Relaxed structures: Fm-3m Au(110) on Pnma Nd2S3(101)

6 cells of Au(110) on 1 of Nd2S3(101), with [001] along [010]; the film is strained by −0.7% and −1.7% in the plane and +2.0% along its normal. The learned potential PET-MAD placed the film on the substrate, for up to three pairs of terminations. DFT then relaxed up to 6 Å on each side of the interface, with the rest of the substrate held and the rest of the film rigid, and the same atoms of each slab alone.

The interface (Au48Nd32S48), relaxed in r2SCAN+rVV10:
128
Lattice="4.0437 0 0 0 17.3179 0 0 0 53.76" pbc="T T F"
Nd 1.009 9.821 7.313
S 3.032 11.866 7.529
S 3.033 7.912 7.579
S 3.034 4.715 8.471
Nd 1.013 2.804 9.137
Nd 1.01 12.854 9.504
Nd 1.013 6.623 9.554
S 1.014 15.518 9.703
S 3.037 1.199 10.06
S 1.012 9.787 10.091
S 3.034 12.823 11.462
S 1.012 4.17 11.594
S 3.035 7.074 11.599
Nd 3.036 15.897 11.611
Nd 3.034 9.918 12.123
Nd 3.035 2.452 12.747
S 1.014 0.459 12.869
S 1.011 14.789 13.736
Nd 1.011 6.345 13.826
S 1.011 11.043 13.829
S 3.033 8.331 14.629
Nd 3.033 13.03 14.633
S 3.033 4.585 14.723
S 3.033 1.567 15.537
Nd 1.011 16.87 15.717
Nd 1.011 9.454 16.312
Nd 1.011 3.438 16.58
S 1.011 12.302 16.691
S 3.033 15.221 16.803
S 1.011 6.503 16.927
S 3.033 9.642 18.277
S 1.011 0.924 18.401
S 3.033 3.843 18.513
Nd 3.033 12.707 18.623
Nd 3.033 6.691 18.892
Nd 3.033 16.593 19.487
S 1.011 14.578 19.667
S 1.011 11.56 20.481
Nd 1.011 3.116 20.571
S 1.011 7.814 20.574
S 3.033 5.102 21.374
Nd 3.033 9.801 21.377
S 3.033 1.356 21.468
S 3.033 15.656 22.281
Nd 1.011 13.641 22.462
Nd 1.011 6.225 23.057
Nd 1.011 0.209 23.325
S 1.011 9.073 23.436
S 3.033 11.992 23.548
S 1.011 3.274 23.672
S 3.033 6.413 25.022
S 1.011 15.013 25.146
S 3.033 0.614 25.258
Nd 3.033 9.478 25.368
Nd 3.033 3.462 25.637
Nd 3.033 13.364 26.232
S 1.011 11.349 26.412
S 1.011 8.331 27.225
S 1.011 4.585 27.319
Nd 1.011 17.204 27.316
S 3.033 1.873 28.119
Nd 3.033 6.572 28.122
S 3.033 15.445 28.213
S 3.034 12.44 29.052
Nd 1.012 10.461 29.239
Nd 1.012 3.019 29.725
S 1.013 5.884 30.242
Nd 1.012 14.309 30.279
S 1.012 0.068 30.355
S 3.034 8.827 30.42
S 3.034 3.048 31.634
S 1.013 11.755 31.845
Nd 3.034 0.06 32.201
Nd 3.035 6.57 32.162
S 3.034 14.729 32.175
Nd 3.035 10.472 33.154
S 1.013 8.352 33.384
S 1.015 5.065 33.735
S 1.014 1.07 34.098
Nd 3.038 3.249 34.355
Au 1.021 11.035 35.723
Au 1.02 8.199 35.835
Au 1.021 13.776 35.825
Au 1.021 16.534 35.831
Au 1.019 5.226 36.167
Au 1.018 2.141 36.426
Au 3.043 12.375 37.239
Au 3.041 6.766 37.338
Au 3.042 9.605 37.273
Au 3.042 15.178 37.27
Au 3.041 0.641 37.537
Au 3.041 3.74 37.536
Au 1.02 8.141 38.803
Au 1.02 10.968 38.84
Au 1.02 5.264 38.934
Au 1.02 13.786 38.855
Au 1.02 16.595 38.919
Au 1.02 2.278 39.109
Au 3.042 9.524 40.345
Au 3.042 12.371 40.312
Au 3.042 0.78 40.42
Au 3.042 3.801 40.437
Au 3.042 6.694 40.374
Au 3.042 15.212 40.363
Au 1.02 2.296 41.878
Au 1.02 5.182 41.878
Au 1.02 8.068 41.878
Au 1.02 10.954 41.878
Au 1.02 13.841 41.878
Au 1.02 16.727 41.878
Au 3.041 0.853 43.332
Au 3.041 3.739 43.332
Au 3.041 6.626 43.332
Au 3.041 9.512 43.332
Au 3.041 12.398 43.332
Au 3.041 15.285 43.332
Au 1.02 2.293 44.915
Au 1.02 5.18 44.915
Au 1.02 8.066 44.915
Au 1.02 10.952 44.915
Au 1.02 13.839 44.915
Au 1.02 16.725 44.915
Au 3.045 0.85 46.233
Au 3.045 3.736 46.233
Au 3.045 6.622 46.233
Au 3.045 9.509 46.233
Au 3.045 12.395 46.233
Au 3.045 15.281 46.233

The strained slab of Fm-3m Au(110) alone (Au48), relaxed in r2SCAN+rVV10:
48
Lattice="4.0437 0 0 0 17.3179 0 0 0 24" pbc="T T F"
Au 1.025 2.28 6.921
Au 1.025 5.166 6.921
Au 1.025 8.052 6.921
Au 1.025 10.939 6.921
Au 1.025 13.825 6.921
Au 1.025 16.711 6.921
Au 3.047 0.837 8.235
Au 3.047 3.723 8.235
Au 3.047 6.609 8.235
Au 3.047 9.495 8.235
Au 3.047 12.382 8.235
Au 3.047 15.268 8.235
Au 1.024 2.279 9.807
Au 1.024 5.166 9.807
Au 1.024 8.052 9.807
Au 1.024 10.938 9.807
Au 1.024 13.825 9.807
Au 1.024 16.711 9.807
Au 3.046 0.836 11.235
Au 3.046 3.723 11.235
Au 3.046 6.609 11.235
Au 3.046 9.495 11.235
Au 3.046 12.381 11.235
Au 3.046 15.268 11.235
Au 1.024 2.279 12.755
Au 1.024 5.165 12.755
Au 1.024 8.052 12.755
Au 1.024 10.938 12.755
Au 1.024 13.825 12.755
Au 1.024 16.711 12.755
Au 3.044 0.837 14.209
Au 3.044 3.723 14.209
Au 3.044 6.609 14.209
Au 3.044 9.496 14.209
Au 3.044 12.382 14.209
Au 3.044 15.268 14.209
Au 1.024 2.277 15.793
Au 1.024 5.163 15.793
Au 1.024 8.05 15.793
Au 1.024 10.936 15.793
Au 1.024 13.822 15.793
Au 1.024 16.709 15.793
Au 3.048 0.833 17.11
Au 3.048 3.72 17.11
Au 3.048 6.606 17.11
Au 3.048 9.492 17.11
Au 3.048 12.379 17.11
Au 3.048 15.265 17.11
